Relaxed structures from a DFT study of interstitial H near the interface of amorphous SiO2 on amorphous InGaZnO4 (model 2)

They can include metastable forms and reference structures, such as a clean host or a free molecule. Learned potentials proposed many of the starting structures, and made any amorphous part.

A periodic cell (Ga40HIn40O300Si70Zn40, net moment 1 μB), relaxed in HSE06:
491
Lattice="11 11 0 -11 11 0 0 0 26.7144" pbc="T T T"
In -2.62 5.827 0.111
In 0.082 8.948 0.12
O 3.618 9 0.121
O -7.564 9.089 0.13
O -4.661 12.359 0.105
In -2.649 16.622 0.062
In -0.01 20.037 0.1
Zn 9.04 12.165 0.218
O 6.995 12.44 0.158
O -3.674 3.939 0.514
O -3.776 14.777 0.54
Zn -0.318 3.552 0.627
Zn -0.254 14.393 0.558
O 6.715 6.813 0.718
O -4.274 6.987 0.804
O 6.805 9.395 0.877
Zn 5.93 11.096 0.911
O -4.122 9.585 0.991
O -1.086 10.464 1.013
O 9.726 10.552 0.983
Ga -8.463 10.544 1.143
Ga 2.624 10.506 1.079
Zn 2.73 7.535 1.203
O -1.234 7.729 1.268
Zn 2.653 18.585 1.251
O -1.241 18.86 1.358
Zn 2.315 2.574 1.734
O 3.975 6.199 1.705
Zn -4.93 11.254 1.716
Zn 2.421 13.562 1.7
O 3.954 17.276 1.723
O -1.467 2.403 1.787
O 1.547 9.15 1.79
O 4.293 10.994 1.788
O 1.427 20.189 1.837
O -6.821 10.965 1.929
O 0.976 4.091 2.049
O -1.276 13.549 2
O 1.091 15.073 1.966
O -1.946 5.315 2.102
O 1.693 11.849 2.088
O -1.978 16.32 2.065
O -9.401 11.875 2.189
In -2.418 9.179 2.252
In 8.483 9.224 2.273
Zn -0.429 11.776 2.304
Zn -0.322 17.531 2.345
Zn -0.278 6.483 2.383
Zn -0.456 0.728 2.458
In -3.095 3.426 2.591
In -5.284 6.638 2.62
In 5.737 6.608 2.585
In -3.08 14.376 2.598
O 1.514 6.821 2.914
O 3.602 14.349 2.928
O 1.455 17.817 2.946
O -7.472 14.319 2.961
In 2.854 5.237 3.215
O -4.425 12.85 3.214
In 2.806 16.223 3.16
O 6.628 13.01 3.392
O -3.517 7.632 3.471
O 7.439 7.603 3.451
Ga 4.595 10.243 3.474
O -2.122 10.777 3.525
O 8.941 10.797 3.544
Ga 1.68 8.561 3.626
Ga -6.564 10.186 3.59
O -4.259 16.003 3.63
O -4.248 5.061 3.65
O 3.573 8.733 3.715
O -4.729 10.206 3.73
In -0.002 14.532 3.65
Ga 1.561 19.555 3.658
In 0.066 3.594 3.838
Ga -2.513 5.966 3.842
O -7.546 8.677 3.766
O 6.389 10.175 3.765
Ga -2.524 16.952 3.823
Zn -6.222 13.344 4.023
Zn 4.825 13.392 4.023
Zn 1.938 11.774 4.173
O 0.218 12.601 4.212
O 0.127 1.634 4.277
Zn -9.123 11.819 4.305
O -1.855 4.052 4.405
O 4.444 6.236 4.423
O -0.92 6.699 4.415
Ga 7.371 11.656 4.426
O -1.862 15.066 4.397
O 4.421 17.226 4.431
O -0.962 17.714 4.421
Ga -3.656 11.605 4.468
O 3.864 11.607 4.478
O 0.937 9.974 4.582
O -7.182 11.606 4.583
O 0.897 20.987 4.651
O 1.513 15.591 5.04
O 1.548 4.639 5.078
Zn -4.132 8.645 5.107
Zn 6.886 8.662 5.123
Zn -0.879 11.139 5.067
Zn 10.07 11.069 5.18
Ga -5.265 16.117 5.326
Ga 5.717 16.12 5.33
Ga -7.327 7.667 5.47
Ga 3.735 7.705 5.464
O 1.805 7.764 5.534
O -2.37 12.352 5.607
O -6.433 14.623 5.574
O 4.557 14.632 5.603
O 1.742 18.744 5.575
O 8.608 12.319 5.668
O -5.995 8.996 5.931
O 5.03 9.011 5.976
Ga 2.771 3.624 6.143
In 0.253 6.344 6.113
O -4.378 6.708 6.132
O 6.639 6.697 6.128
O -2.753 9.572 6.112
O 8.304 9.551 6.117
Ga 2.744 14.607 6.116
In 0.247 17.271 6.076
O -4.821 11.947 6.218
O 6.143 11.954 6.254
O -8.679 12.833 6.298
O 2.401 12.785 6.325
In -1.999 3.224 6.406
O -3.964 4.211 6.409
Ga 1.091 9.481 6.436
In -1.957 14.24 6.388
O -3.955 15.2 6.404
In 4.264 11.097 6.518
Ga 1.08 20.464 6.498
In -6.68 11.04 6.563
O -0.01 10.974 6.873
O -0.005 21.971 6.948
O 3.967 6.683 7.045
O -1.462 5.307 7.091
O -1.452 16.287 7.099
O 3.943 17.688 7.06
Ga -3.277 5.781 7.317
O -8.306 9.86 7.287
O 2.682 9.879 7.265
Zn -3.105 11.383 7.276
Zn 7.82 11.366 7.299
Zn -4.829 13.674 7.283
Zn 6.131 13.682 7.271
Ga -3.267 16.771 7.32
Ga 0.865 1.501 7.426
O -0.162 3.016 7.412
O -0.139 8.327 7.419
Ga 0.893 12.474 7.401
O -0.127 13.997 7.399
Zn -5.456 7.743 7.485
Zn 5.566 7.744 7.496
O -0.143 19.333 7.484
Ga -1.962 8.829 7.559
Ga -1.96 19.822 7.595
O 2.825 4.135 7.893
O 2.793 15.115 7.877
O -2.943 13.257 8.122
O 8.025 13.263 8.143
O 1.046 6.097 8.164
O 1.039 17.089 8.174
O -2.799 7.39 8.328
O -2.8 18.37 8.339
Ga 2.956 5.969 8.373
Ga 2.934 16.938 8.37
Zn -0.093 4.541 8.611
O -6.595 11.608 8.604
O 4.402 11.609 8.601
Zn -0.062 15.515 8.618
O -2.617 10.11 8.778
O 8.348 10.1 8.801
Zn -7.687 13.524 8.883
Zn 3.305 13.506 8.867
O -5.581 8.758 9.04
O -5.601 14.06 9.007
O 5.388 14.069 9.009
O -3.845 5.267 9.062
O 5.412 8.725 9.072
O 1.627 12.445 9.094
O -9.362 12.472 9.1
O -3.827 16.237 9.066
Ga 0.639 7.816 9.216
In -7.47 9.689 9.196
In 3.542 9.697 9.168
Ga 0.629 18.811 9.237
O 2.548 7.734 9.544
O 2.538 18.739 9.572
Ga -2.413 2.69 9.817
O 4.151 5.758 9.824
Ga -2.326 6.19 9.811
Ga -2.403 13.695 9.807
O 4.124 16.744 9.825
Ga -2.321 17.181 9.822
Ga -5.365 15.648 9.922
Ga 5.626 15.655 9.915
O 0.484 9.563 10.04
Zn -1.174 10.571 10.023
Zn 9.802 10.569 10.039
O -1.536 4.391 10.135
O -1.521 15.384 10.132
O 0.464 20.561 10.079
O -1.057 1.505 10.192
O -0.707 7.078 10.217
O -1.057 12.504 10.201
O -0.708 18.068 10.245
In -3.971 8.982 10.277
In 7.009 8.973 10.317
In -5.728 12.352 10.416
In 5.271 12.355 10.406
Ga 0.671 1.99 10.545
Ga 0.677 12.985 10.541
O 3.685 13.635 10.85
O 1.033 3.786 10.908
O -7.298 13.65 10.858
O 1.035 14.783 10.903
Ga 3.676 7.074 11.147
O 3.465 10.548 11.054
O -7.539 10.556 11.071
O -3.656 13.163 11.094
O 7.343 13.153 11.112
O -3.156 7.153 11.165
O -3.154 18.139 11.181
Ga 3.649 18.065 11.151
O -4.909 10.643 11.289
O 6.073 10.65 11.308
O -2.291 9.744 11.52
O 8.69 9.742 11.544
Ga 2.734 3.895 11.694
In 1.553 10.101 11.735
Ga 2.737 14.891 11.69
O -5.081 15.754 11.749
O 5.92 15.755 11.74
In -9.459 10.102 11.761
Zn -0.439 4.672 11.917
O -5.749 7.856 11.877
O 5.27 7.869 11.894
Zn -0.431 15.677 11.917
O 0.903 1.093 12.122
O 0.916 12.09 12.118
In -1.368 7.953 12.23
In -1.371 18.952 12.249
O 2.98 5.669 12.256
O 2.678 8.252 12.278
O 2.972 16.663 12.264
O 2.67 19.252 12.303
In -3.371 11.414 12.415
In 7.599 11.405 12.458
Zn -4.087 14.392 12.678
Zn 6.919 14.4 12.675
O -0.251 6.317 12.823
In -4.342 6.432 12.757
In -6.638 9.627 12.758
In 4.37 9.648 12.758
O -0.256 17.312 12.844
In -4.334 17.426 12.776
Zn 1.436 7.045 13.179
Zn 1.428 18.043 13.206
O 0.286 9.063 13.289
O 0.275 20.056 13.321
O 2.616 3.412 13.467
O -4.812 12.818 13.478
O 6.19 12.849 13.51
O 2.623 14.403 13.465
O -0.659 3.453 13.622
O -2.921 4.725 13.557
O -0.661 14.456 13.627
O -2.928 15.722 13.56
O -2.861 7.581 13.814
O -8.593 10.486 13.809
O 2.433 10.469 13.794
O -2.042 11.718 13.849
O -2.861 18.587 13.841
In 0.959 2.108 13.897
O 8.926 11.659 13.902
In 0.96 13.113 13.896
O -5.442 10.467 14.178
O 5.586 10.492 14.178
In 3.454 5.093 14.278
In 3.462 16.078 14.283
O -5.721 6.204 14.418
O 5.267 6.224 14.421
Si 1.12 9.851 14.47
Si 1.109 20.85 14.499
Si -1.822 4.087 14.589
Si -1.829 15.083 14.592
Si -5.392 11.976 14.744
Si 5.614 11.997 14.768
O -10.862 11.053 15.029
O 0.155 11.066 14.982
O 2.156 6.507 15.087
Si -1.485 10.978 15.133
O 2.171 17.498 15.092
Si 9.5 10.95 15.193
O 4.161 12.538 15.247
O -6.829 12.552 15.235
Si -2.836 8.102 15.342
O -2.043 9.491 15.313
O 8.984 9.448 15.41
Si -2.858 19.088 15.377
O -2.672 3.014 15.459
O -2.696 14.018 15.46
O -6.965 8.223 15.609
O 4.007 8.24 15.613
O 1.647 2.45 15.74
Si -5.697 7.221 15.711
Si 5.282 7.247 15.711
O 1.413 8.914 15.745
O 1.647 13.451 15.745
O -1.128 5.011 15.753
O -4.392 8.127 15.81
O 6.574 8.169 15.801
O -1.138 15.998 15.763
O 1.439 19.906 15.761
Si 2.504 7.776 16.05
O -4.398 12.116 16.03
O 6.591 12.161 16.067
Si -7.826 13.419 16.136
Si 2.53 18.766 16.052
O 3.871 3.998 16.163
Si 3.169 13.409 16.152
O 3.875 14.983 16.182
O -2.104 7.242 16.475
O -1.813 11.768 16.493
O 9.161 11.761 16.54
Si -3.023 12.829 16.494
Si 7.98 12.857 16.522
O -2.222 18.165 16.519
O -5.905 6.214 16.96
O 5.077 6.238 16.959
Si -1.592 5.843 17.064
Si -1.599 16.805 17.091
Si 4.664 4.752 17.422
Si 4.653 15.744 17.447
O 2.534 7.535 17.631
O 2.576 18.512 17.63
O 3.188 12.944 17.686
O -7.811 12.966 17.673
O -5.049 14.911 17.807
O -2.774 5.089 17.863
O 5.919 14.901 17.894
O -3.062 13.367 18.015
O 7.97 13.446 18.028
O -2.691 15.997 17.964
O -0.429 17.203 18.135
O -0.457 6.175 18.169
O 0.756 0.823 18.393
O 0.787 11.779 18.447
Si -3.589 3.87 18.524
Si -3.599 14.793 18.519
O 3.682 4.827 18.672
O 3.652 15.847 18.681
Si -8.965 12.79 18.781
Si 2.055 12.771 18.812
Si 2.57 7.933 19.195
Si 2.601 18.926 19.19
O -1.133 20.809 19.228
O 1.429 3.207 19.264
O -1.086 9.783 19.285
O 1.436 14.188 19.274
O -7.984 9.463 19.434
O 2.989 9.465 19.467
Si 10.861 11.078 19.534
Si -0.102 11.055 19.602
Si -0.145 6.557 19.718
Si -0.125 17.567 19.69
O 1.124 7.545 19.776
O 1.153 18.54 19.762
O 3.646 7.059 20
O -8.101 12.084 19.959
O 2.928 12.083 19.994
O 3.667 18.063 20.021
O -3.58 3.993 20.13
O -3.692 14.818 20.124
Si 3.818 5.475 20.156
Si 3.811 16.473 20.173
O -1.052 1.157 20.345
O -1.038 12.134 20.384
O -1.281 18.455 20.411
O 0.144 5.161 20.506
O -1.308 7.434 20.451
Si -8.439 10.604 20.498
O 0.14 16.163 20.472
Si -1.692 9 20.613
O -10.034 10.5 20.574
Si 2.594 10.609 20.553
Si -1.679 20.015 20.577
Si 1.283 4.012 20.658
O 0.996 10.526 20.683
Si 1.273 15.015 20.655
O 5.274 5.296 20.758
O 5.261 16.265 20.773
O -3.29 9.088 20.937
O 2.672 4.765 21.035
O 7.737 9.065 20.951
O 2.658 15.768 21.045
Si -4.448 4.547 21.386
Si -4.519 15.44 21.369
O 1.014 2.892 21.788
O 9.857 9.996 21.812
Si -1.564 11.585 21.82
Si 9.435 11.607 21.789
O 0.982 13.904 21.788
O -1.168 9.968 21.862
O 7.82 11.543 21.919
O -3.185 11.565 21.909
O -7.846 10.468 21.963
O 3.255 10.47 21.992
O -5.368 9.964 22.218
Si 7.305 10.011 22.225
Si -3.776 10.054 22.176
O -5.187 14.265 22.249
O -3.606 16.418 22.233
O -3.649 5.629 22.261
O 5.714 9.9 22.304
O 6.018 14.306 22.262
O -0.927 1.544 22.932
Si -6.625 10.622 22.983
Si 4.481 10.647 23.007
O -0.884 12.475 22.979
Si 0.478 2.315 23.187
Si 0.524 13.266 23.185
O 4.934 12.16 23.319
O -1.431 5.007 23.416
O -6.203 12.13 23.351
O -1.344 15.949 23.412
O -2.167 18.352 23.374
O -2.06 7.467 23.497
Si -2.711 16.826 23.511
Si -2.734 5.969 23.555
Si -5.782 13.651 23.594
Si 5.411 13.668 23.593
O -3.256 9.718 23.678
O 7.897 9.691 23.706
O 1.519 12.241 23.969
O -9.608 12.282 24.05
O -7.135 14.393 24.148
O 0.479 3.559 24.203
O 0.851 6.119 24.224
O 4.075 14.434 24.154
O -7.088 9.903 24.332
O 0.508 14.457 24.256
O 0.955 16.988 24.308
Si -2.194 8.773 24.443
O 4.038 9.973 24.396
Si -2.1 19.609 24.393
Si -0.253 4.95 24.493
Si -0.197 15.868 24.52
O 3.183 7.448 24.679
O 6.55 13.801 24.747
O -4.654 13.832 24.759
O 3.229 18.378 24.811
O -3.461 5.726 24.943
O -3.445 16.553 24.894
O -0.671 20.113 24.868
O -0.864 9.52 24.989
Si 2.021 6.484 25.273
Si 4.061 8.663 25.331
O 5.614 8.21 25.412
Si -7.015 8.7 25.393
Si 2.08 17.393 25.4
O -5.436 8.402 25.565
Si 1.427 12.259 25.604
Si 1.192 1.329 25.672
Si 3.362 3.634 25.661
Si 3.572 14.585 25.68
O 2.673 5.074 25.801
O -2.877 8.263 25.836
O -2.818 19.102 25.784
O 2.822 15.99 25.888
O -0.771 4.971 26.048
Zn -1.536 11.418 26.045
O -0.771 15.848 26.055
O -0.238 1.894 26.167
O 1.755 10.793 26.173
O -0.003 12.729 26.192
O 2.54 13.381 26.194
O 2.331 2.468 26.258
O -9.467 10.894 26.303
H -3.931 11.946 26.298
Si 6.437 13.911 26.363
Si -4.832 13.963 26.36
O 1.335 7.239 26.522
Si 6.758 8.159 26.527
Si -4.272 8.359 26.645
O 4.855 14.259 26.645
O -6.351 14.456 26.649
O 1.312 18.142 26.603

A periodic cell (Ga40HIn40O300Si70Zn40, charge -1), relaxed in HSE06:
491
Lattice="11 11 0 -11 11 0 0 0 26.7144" pbc="T T T"
In -2.634 5.689 0.052
In -0.003 8.977 0.081
O 3.568 9.022 0.135
O -7.491 9.067 0.094
O 6.956 12.389 0.141
In -2.67 16.664 0.071
In -0.029 20.035 0.081
Zn 9.019 12.152 0.217
O -3.665 3.859 0.501
O -4.584 12.563 0.502
Zn -0.287 3.519 0.624
Zn -0.266 14.467 0.599
O -3.82 14.941 0.594
O -4.297 6.805 0.726
O 6.718 6.874 0.732
O -4.232 9.37 0.889
O 6.786 9.436 0.892
O -1.237 10.528 0.859
Zn -5.273 10.948 0.856
O 9.735 10.554 0.988
Zn 5.866 11.104 0.96
Ga -8.509 10.538 1.136
Ga 2.557 10.515 1.096
Zn 2.675 7.548 1.206
Zn 2.66 18.582 1.226
O -1.247 18.864 1.34
O -1.254 7.852 1.359
Zn 2.349 2.586 1.729
O 3.965 6.247 1.718
Zn 2.374 13.577 1.714
O 3.946 17.273 1.718
O -1.477 2.392 1.768
O 1.469 9.177 1.794
O 4.211 11.031 1.813
O 1.432 20.172 1.812
O -6.854 10.941 1.863
O 0.985 4.085 2.032
O 1.084 15.114 1.994
O -1.941 5.328 2.067
O 1.573 11.874 2.108
O -1.262 13.577 2.052
O -1.95 16.351 2.08
In -2.525 9.269 2.228
Zn -0.52 11.764 2.188
O -9.403 11.887 2.17
In 8.482 9.232 2.269
Zn -0.308 6.55 2.379
Zn -0.312 17.569 2.369
Zn -0.452 0.744 2.453
In -3.08 3.426 2.603
In -5.287 6.645 2.596
In 5.74 6.643 2.588
In -3.112 14.406 2.57
O 1.495 6.836 2.917
O 3.581 14.352 2.925
O 1.477 17.848 2.952
O -7.535 14.325 3.053
In 2.86 5.27 3.222
In 2.806 16.238 3.184
O -3.548 7.649 3.428
O 6.612 13.027 3.386
O 7.45 7.649 3.455
Ga -6.44 10.256 3.527
Ga 4.551 10.27 3.501
O 8.927 10.812 3.542
O -2.023 10.865 3.456
O -4.363 13.091 3.526
O -4.239 5.073 3.639
Ga 1.637 8.581 3.626
O -4.251 16.079 3.65
O 3.527 8.763 3.716
In -0.009 14.543 3.672
Ga 1.625 19.59 3.651
In 0.092 3.619 3.834
Ga -2.523 5.998 3.803
O -7.479 8.753 3.754
O -4.623 10.211 3.77
O 6.35 10.211 3.753
Ga -2.508 16.971 3.834
Zn 4.812 13.417 4.027
Zn 1.907 11.783 4.127
Zn -6.188 13.409 4.057
O 0.149 1.652 4.263
Zn -9.084 11.845 4.284
O -1.841 4.056 4.382
O 4.439 6.273 4.431
O -0.942 6.71 4.416
Ga -3.602 11.67 4.415
Ga 7.355 11.67 4.42
O -1.846 15.116 4.424
O 4.436 17.258 4.42
O -0.955 17.766 4.431
O -7.134 11.628 4.547
O 3.817 11.644 4.489
O 0.321 12.74 4.493
O 0.919 10.003 4.593
O 0.924 21.018 4.624
O 1.533 4.674 5.098
Zn -4.118 8.68 5.104
Zn 6.865 8.688 5.114
Zn -0.829 11.193 5.071
O 1.553 15.643 5.072
Zn 10.08 11.11 5.157
Ga -5.252 16.15 5.334
Ga 5.731 16.152 5.322
Ga -7.291 7.713 5.458
Ga 3.715 7.734 5.465
O 1.781 7.787 5.532
O -2.345 12.327 5.641
O -6.434 14.684 5.62
O 4.567 14.672 5.598
O 1.776 18.785 5.561
O 8.6 12.337 5.653
O -5.969 9.019 5.961
O 5.015 9.037 5.963
Ga 2.771 3.653 6.146
In 0.245 6.358 6.11
O -4.363 6.725 6.127
O 6.638 6.725 6.15
O -2.705 9.56 6.093
O 8.274 9.578 6.122
In 0.267 17.301 6.067
O 6.126 11.979 6.247
Ga 2.767 14.655 6.155
O -4.817 11.961 6.297
O -8.666 12.852 6.278
In -1.994 3.238 6.388
O -3.952 4.228 6.399
In -1.942 14.242 6.383
O -3.937 15.227 6.415
Ga 1.093 9.498 6.452
In -6.667 11.061 6.547
In 4.226 11.162 6.536
O 2.527 12.832 6.502
Ga 1.093 20.49 6.472
O 0.017 10.989 6.909
O -0.001 21.991 6.922
O -1.455 5.316 7.09
O 3.941 6.715 7.051
O -1.436 16.311 7.112
O 3.955 17.718 7.051
Ga -3.269 5.794 7.313
O -8.304 9.896 7.278
O 2.692 9.876 7.275
Zn -3.119 11.384 7.272
Zn 7.808 11.379 7.282
Zn -4.818 13.698 7.283
Zn 6.137 13.706 7.263
Ga -3.255 16.787 7.327
Ga 0.877 1.514 7.405
O -0.16 3.023 7.398
O -0.132 8.335 7.435
Ga 0.912 12.499 7.41
O -0.115 14.015 7.425
Zn -5.44 7.762 7.49
Zn 5.553 7.767 7.483
O -0.138 19.361 7.463
Ga -1.953 8.835 7.557
Ga -1.957 19.84 7.578
O 2.802 4.14 7.908
O 2.807 15.172 7.914
O -2.924 13.283 8.129
O 8.029 13.273 8.132
O 1.044 6.109 8.172
O 1.043 17.13 8.171
O -2.793 7.397 8.333
O -2.783 18.394 8.349
Ga 2.951 5.973 8.377
Ga 2.947 16.992 8.377
Zn -0.084 4.545 8.598
O -6.61 11.629 8.615
O 4.424 11.594 8.627
Zn -0.06 15.55 8.605
O -2.617 10.116 8.777
O 8.357 10.119 8.793
Zn -7.68 13.524 8.879
Zn 3.294 13.513 8.85
O -5.591 14.079 9.014
O 5.387 14.079 9.001
O -3.836 5.268 9.058
O 5.416 8.709 9.083
O -5.577 8.767 9.053
O 1.623 12.448 9.124
O -9.368 12.482 9.087
O -3.82 16.264 9.077
Ga 0.639 7.821 9.222
In -7.465 9.71 9.184
In 3.554 9.695 9.175
Ga 0.631 18.831 9.222
O 2.548 7.74 9.559
O 2.546 18.758 9.569
Ga -2.411 2.7 9.805
O 4.146 5.758 9.83
Ga -2.322 6.195 9.811
Ga -2.395 13.717 9.809
O 4.153 16.785 9.824
Ga -2.308 17.199 9.827
Ga -5.356 15.666 9.924
Ga 5.626 15.664 9.908
Zn -1.17 10.584 10.01
Zn 9.816 10.582 10.023
O -1.529 4.396 10.129
O 0.476 9.562 10.056
O -1.514 15.405 10.146
O 0.48 20.582 10.059
O -1.058 1.516 10.196
O -0.703 7.078 10.228
O -1.069 12.512 10.239
In -3.963 8.996 10.279
In 7.036 8.986 10.287
O -0.697 18.093 10.252
In -5.713 12.367 10.406
In 5.274 12.364 10.406
Ga 0.673 1.996 10.538
Ga 0.669 12.992 10.558
O 3.696 13.65 10.847
O 1.038 3.788 10.913
O -7.299 13.644 10.858
O 1.031 14.784 10.934
O 3.463 10.543 11.066
O -7.534 10.554 11.072
O -3.651 13.182 11.1
O 7.347 13.161 11.104
Ga 3.668 7.074 11.15
O -3.154 7.159 11.166
Ga 3.663 18.08 11.154
O -3.149 18.153 11.187
O 6.083 10.648 11.295
O -4.901 10.66 11.295
O 8.708 9.75 11.531
O -2.285 9.752 11.52
Ga 2.741 3.895 11.69
In 1.549 10.102 11.744
Ga 2.739 14.89 11.696
O 5.923 15.76 11.737
In -9.452 10.103 11.752
O -5.08 15.762 11.756
Zn -0.437 4.677 11.907
O -5.741 7.868 11.892
O 5.256 7.859 11.909
Zn -0.435 15.682 11.929
O 0.906 1.094 12.114
O 0.913 12.089 12.134
In -1.364 7.957 12.229
O 2.976 5.668 12.26
O 2.667 8.248 12.288
O 2.977 16.668 12.26
In -1.368 18.96 12.251
O 2.674 19.256 12.306
In -3.349 11.433 12.405
In 7.611 11.409 12.433
Zn -4.089 14.401 12.685
Zn 6.91 14.398 12.669
O -0.258 6.313 12.833
In -4.338 6.436 12.754
In -6.627 9.642 12.754
In 4.365 9.637 12.757
In -4.337 17.437 12.776
O -0.258 17.318 12.856
Zn 1.431 7.035 13.181
Zn 1.432 18.044 13.197
O 0.276 9.063 13.299
O 0.28 20.063 13.312
O 2.629 3.407 13.465
O -4.795 12.819 13.49
O 6.188 12.838 13.495
O 2.624 14.408 13.473
O -0.659 3.439 13.61
O -2.923 4.716 13.554
O -0.668 14.455 13.643
O -2.934 15.721 13.585
O -2.859 7.582 13.817
O -8.589 10.495 13.805
O 2.426 10.463 13.807
O -2.86 18.584 13.847
In 0.972 2.106 13.889
O 8.913 11.626 13.903
O -2.048 11.7 13.873
In 0.956 13.116 13.901
O -5.443 10.467 14.19
O 5.57 10.48 14.176
In 3.464 5.088 14.276
In 3.464 16.088 14.277
O -5.718 6.209 14.418
O 5.272 6.219 14.432
Si 1.114 9.844 14.482
Si 1.115 20.854 14.49
Si -1.822 4.069 14.576
Si -1.834 15.079 14.612
Si -5.384 11.976 14.75
Si 5.608 11.986 14.753
O -10.859 11.053 15.021
O 0.152 11.056 15.006
O 2.157 6.493 15.085
O 2.173 17.501 15.096
Si 9.506 10.926 15.189
Si -1.486 10.965 15.156
O 4.16 12.538 15.239
O -6.824 12.555 15.229
Si -2.836 8.091 15.349
O -2.032 9.473 15.347
O -2.672 2.99 15.44
O 9.012 9.419 15.424
Si -2.858 19.074 15.386
O -2.694 14.012 15.485
O -6.966 8.227 15.616
O 4.004 8.229 15.625
O 1.653 2.453 15.736
O -1.13 4.985 15.746
Si -5.698 7.226 15.711
Si 5.283 7.242 15.721
O 1.643 13.447 15.749
O -4.394 8.131 15.813
O 6.571 8.173 15.803
O 1.41 8.897 15.751
O -1.138 15.99 15.785
O 1.44 19.911 15.754
O -4.403 12.115 16.046
O 6.588 12.138 16.049
Si 2.5 7.758 16.052
Si -7.821 13.417 16.133
Si 3.169 13.409 16.143
Si 2.528 18.771 16.055
O 3.882 3.993 16.169
O 3.874 14.984 16.166
O -2.126 7.205 16.477
O 9.16 11.738 16.533
O -1.821 11.757 16.515
Si -3.028 12.823 16.517
Si 7.979 12.83 16.498
O -2.251 18.14 16.535
O -5.907 6.215 16.957
O 5.085 6.233 16.972
Si -1.59 5.813 17.059
Si -1.604 16.794 17.113
Si 4.671 4.746 17.432
Si 4.652 15.74 17.43
O 2.528 7.499 17.63
O 2.564 18.529 17.635
O -7.808 12.948 17.666
O 3.191 12.95 17.68
O -5.041 14.912 17.828
O -2.754 5.051 17.88
O 5.921 14.892 17.859
O -3.069 13.356 18.04
O 7.96 13.41 18.004
O -2.675 15.978 18.005
O -0.437 6.152 18.141
O -0.431 17.214 18.146
O 0.769 0.792 18.397
O 0.783 11.776 18.419
Si -3.594 3.83 18.503
Si -3.598 14.782 18.555
O 3.68 4.807 18.676
O 3.644 15.837 18.658
Si -8.958 12.772 18.777
Si 2.052 12.76 18.8
O 1.424 3.187 19.248
Si 2.573 7.898 19.194
O -1.087 9.759 19.233
Si 2.602 18.926 19.199
O -1.117 20.793 19.241
O 1.434 14.172 19.281
O 2.989 9.433 19.451
O -7.982 9.459 19.463
Si 10.873 11.065 19.548
Si -0.113 11.037 19.561
Si -0.147 6.526 19.697
Si -0.124 17.563 19.705
O 1.133 7.5 19.782
O 1.161 18.529 19.782
O 3.659 7.033 19.999
O -8.09 12.08 19.959
O 2.926 12.055 19.972
O 3.68 18.053 20.005
O -3.611 3.895 20.109
Si 3.811 16.463 20.15
Si 3.805 5.446 20.166
O -3.7 14.806 20.159
O -1.049 1.15 20.34
O -1.32 7.41 20.398
O -1.054 12.102 20.352
O -1.279 18.45 20.43
O 0.113 5.125 20.485
Si -8.428 10.609 20.523
Si 2.582 10.581 20.528
O 0.14 16.152 20.474
Si 1.262 3.986 20.645
Si -1.699 8.977 20.56
O -10.024 10.508 20.604
O 0.986 10.502 20.637
Si -1.682 20.011 20.59
Si 1.277 15.006 20.658
O 5.265 16.233 20.731
O -5.76 16.232 20.795
O -3.295 9.069 20.882
O 7.729 9.072 20.946
O 2.637 4.757 21.027
O 2.661 15.769 21.031
Si -4.517 15.434 21.415
Si 6.524 15.469 21.352
O 1.004 2.859 21.769
O -1.161 9.925 21.812
O 9.848 10.001 21.818
Si -1.554 11.544 21.799
Si 9.426 11.612 21.784
O 1.01 13.905 21.803
O -3.169 11.516 21.921
O 7.808 11.556 21.887
O 3.224 10.435 21.973
O -7.824 10.491 21.985
O -3.639 5.523 22.21
O -5.352 9.962 22.204
Si -3.757 10.001 22.162
Si 7.284 10.03 22.209
O 5.948 14.257 22.241
O -3.625 16.484 22.218
O 5.693 9.907 22.29
O -5.112 14.276 22.357
O -0.936 1.544 22.931
O -0.853 12.438 22.931
Si -6.585 10.639 22.988
Si 4.44 10.621 22.999
Si 0.486 2.291 23.18
Si 0.516 13.26 23.187
O 4.866 12.138 23.316
O -1.424 4.885 23.396
O -2.067 7.33 23.417
O -6.17 12.138 23.38
O -1.384 15.985 23.405
O -2.178 18.404 23.36
Si -2.733 5.846 23.507
Si -2.736 16.883 23.505
O -3.232 9.573 23.63
Si 5.359 13.639 23.589
O 7.876 9.737 23.694
Si -5.748 13.655 23.69
O -9.612 12.245 24.038
O 1.503 12.265 24.015
O 0.535 3.537 24.195
O 0.82 6.112 24.222
O -7.133 14.392 24.177
O 4.04 14.422 24.161
O -7.021 9.896 24.337
O 0.431 14.449 24.253
O 0.923 16.971 24.294
Si -2.152 8.629 24.38
O 3.987 9.948 24.381
Si -2.12 19.658 24.384
Si -0.243 4.906 24.474
Si -0.246 15.871 24.516
O 3.149 7.435 24.716
O 6.512 13.751 24.73
O 3.168 18.379 24.737
O -3.479 5.599 24.884
O -0.783 9.276 24.883
O -4.694 13.819 24.9
O -3.463 16.637 24.892
O -0.685 20.153 24.851
H -2.782 11.974 25.062
Si 1.972 6.48 25.296
Si -7.005 8.644 25.34
O 5.579 8.243 25.436
Si 4.018 8.664 25.351
Si 2.049 17.39 25.374
O -5.446 8.218 25.455
Si 1.383 12.296 25.648
Si 1.196 1.315 25.662
Si 3.359 3.647 25.688
Si 3.556 14.591 25.692
O 2.611 5.062 25.815
O -2.856 8.108 25.776
O 8.158 8.181 25.777
O 2.813 16.004 25.878
O -0.769 4.918 26.026
Zn -1.711 11.622 26.063
O -0.8 15.876 26.056
O -0.24 1.869 26.154
O 1.704 10.821 26.198
O 2.523 13.401 26.232
O 2.332 2.446 26.257
O -9.464 10.868 26.279
O -0.015 12.789 26.273
Si 6.415 13.861 26.348
O 1.279 7.236 26.54
Si -4.279 8.144 26.532
Si 6.739 8.209 26.533
Si -4.851 13.95 26.52
O 4.848 14.262 26.642
O 1.308 18.156 26.581
O -6.394 14.522 26.709
